Relaxed structures: Fm-3m CoSi2(111) on Fm-3m Mg2Si(111)

4 cells of CoSi2(111) on 3 of Mg2Si(111), with [1-10] along [1-21]; the film is strained by +3.1% and +3.1% in the plane and −1.8% along its normal. The learned potential PET-MAD placed the film on the substrate, for up to three pairs of terminations. DFT then relaxed up to 6 Å on each side of the interface, with the rest of the substrate held and the rest of the film rigid, and the same atoms of each slab alone.

The interface (16 Co, 42 Mg and 53 Si atoms), relaxed in r2SCAN+rVV10:
111
Lattice="0 7.7426 0 -6.7053 -3.8713 0 0 0 50.4" pbc="T T F"
Mg -2.235 -1.288 7.541
Mg -4.47 2.583 7.541
Mg 0 2.583 7.541
Si -4.47 0.001 8.22
Si 0 0.001 8.22
Si -2.235 3.872 8.22
Mg -4.469 -2.58 9.211
Mg -6.704 1.291 9.211
Mg -2.234 1.291 9.211
Mg -6.704 -3.871 10.99
Mg -4.469 0 10.99
Mg -2.234 3.872 10.99
Si -4.47 -2.58 11.923
Si -2.235 1.291 11.923
Si 0.001 5.162 11.923
Mg -2.235 -1.29 12.819
Mg -4.47 2.581 12.819
Mg 0 2.581 12.819
Mg -4.47 -2.581 14.644
Mg -2.235 1.29 14.644
Mg 0 5.162 14.644
Si -2.235 -1.29 15.556
Si -4.47 2.581 15.556
Si 0 2.581 15.556
Mg -4.47 0 16.469
Mg 0 0 16.469
Mg -2.235 3.871 16.469
Mg -2.235 -1.29 18.294
Mg -4.47 2.581 18.294
Mg 0 2.581 18.294
Si -4.47 0 19.206
Si 0 0 19.206
Si -2.235 3.871 19.206
Mg -4.47 -2.581 20.119
Mg -2.235 1.29 20.119
Mg 0 5.162 20.119
Mg -4.47 0 21.943
Mg 0 0 21.943
Mg -2.235 3.871 21.943
Si -4.47 -2.581 22.856
Si -2.235 1.29 22.856
Si 0 5.162 22.856
Mg -2.235 -1.29 23.768
Mg -4.47 2.581 23.768
Mg 0 2.581 23.768
Mg -4.47 -2.581 25.593
Mg -2.235 1.29 25.593
Mg 0 5.162 25.593
Si -6.699 -1.273 26.486
Si -2.244 -1.286 26.524
Si -4.484 2.558 26.505
Mg -6.704 -3.846 27.402
Mg -4.485 -0.003 27.431
Mg -2.248 3.846 27.388
Mg -6.614 -1.333 29.22
Mg -2.326 -1.278 29.243
Mg -4.437 2.602 29.248
Si -6.621 -3.809 30.105
Si -2.24 3.818 30.096
Si -4.483 -0.047 30.404
Mg -0.105 5.219 30.641
Mg -2.141 1.268 30.871
Mg -4.31 5.099 31.183
Si -6.494 -2.674 32.645
Si -2.974 -0.612 32.738
Si -2.935 3.24 32.682
Co -5.258 -0.707 33.111
Si -6.319 1.326 33.072
Co -5.183 3.249 33.345
Co -1.841 5.221 33.322
Co -1.917 1.292 33.383
Si -0.782 3.204 34.024
Si -4.096 5.18 34.047
Si -4.09 1.28 34.06
Si -0.753 7.157 34.104
Si -5.249 -0.653 35.533
Si -5.235 3.247 35.63
Si -1.883 5.184 35.614
Si -1.892 1.302 35.662
Co -4.143 1.28 36.318
Co -0.759 3.247 36.3
Co -4.118 5.191 36.304
Co -0.759 7.126 36.354
Si -6.346 -2.548 37.028
Si -3.003 -0.629 37.024
Si -6.361 1.306 37.019
Si -3.005 3.24 37.025
Si -4.136 1.294 38.616
Si -0.784 3.23 38.616
Si -4.136 5.165 38.616
Si -0.784 7.101 38.616
Co -6.373 -2.579 39.322
Co -3.021 -0.643 39.322
Co -6.373 1.293 39.322
Co -3.021 3.228 39.322
Si -5.254 -0.641 40.042
Si -1.901 1.294 40.042
Si -5.254 3.23 40.042
Si -1.901 5.166 40.042
Si -6.371 -2.585 41.629
Si -3.019 -0.649 41.629
Si -6.371 1.286 41.629
Si -3.019 3.222 41.629
Co -5.255 -0.652 42.324
Co -1.902 1.283 42.324
Co -5.255 3.219 42.324
Co -1.902 5.154 42.324
Si -4.137 1.288 42.908
Si -0.785 3.223 42.908
Si -4.137 5.159 42.908
Si -0.785 7.095 42.908

The strained slab of Fm-3m CoSi2(111) alone (16 Co and 32 Si atoms), relaxed in r2SCAN+rVV10:
48
Lattice="0 7.7426 0 -6.7053 -3.8713 0 0 0 24" pbc="T T F"
Si -6.391 -2.579 6.958
Si -3.038 -0.643 6.958
Si -6.391 1.292 6.958
Si -3.038 3.228 6.958
Co -5.275 -0.646 7.535
Co -1.922 1.289 7.535
Co -5.275 3.225 7.535
Co -1.922 5.16 7.535
Si -4.157 1.29 8.206
Si -0.804 3.226 8.206
Si -4.157 5.161 8.206
Si -0.804 7.097 8.206
Si -5.275 -0.648 9.798
Si -1.923 1.288 9.798
Si -5.275 3.223 9.798
Si -1.923 5.159 9.798
Co -4.155 1.292 10.51
Co -0.802 3.228 10.51
Co -4.155 5.163 10.51
Co -0.802 7.099 10.51
Si -6.389 -2.579 11.185
Si -3.037 -0.643 11.185
Si -6.389 1.293 11.185
Si -3.037 3.229 11.185
Si -4.151 1.292 12.794
Si -0.799 3.228 12.794
Si -4.151 5.164 12.794
Si -0.799 7.099 12.794
Co -6.388 -2.58 13.5
Co -3.035 -0.645 13.5
Co -6.388 1.291 13.5
Co -3.035 3.227 13.5
Si -5.268 -0.643 14.219
Si -1.916 1.293 14.219
Si -5.268 3.229 14.219
Si -1.916 5.164 14.219
Si -6.386 -2.587 15.807
Si -3.033 -0.651 15.807
Si -6.386 1.285 15.807
Si -3.033 3.22 15.807
Co -5.269 -0.654 16.502
Co -1.917 1.282 16.502
Co -5.269 3.217 16.502
Co -1.917 5.153 16.502
Si -4.152 1.286 17.086
Si -0.799 3.222 17.086
Si -4.152 5.157 17.086
Si -0.799 7.093 17.086
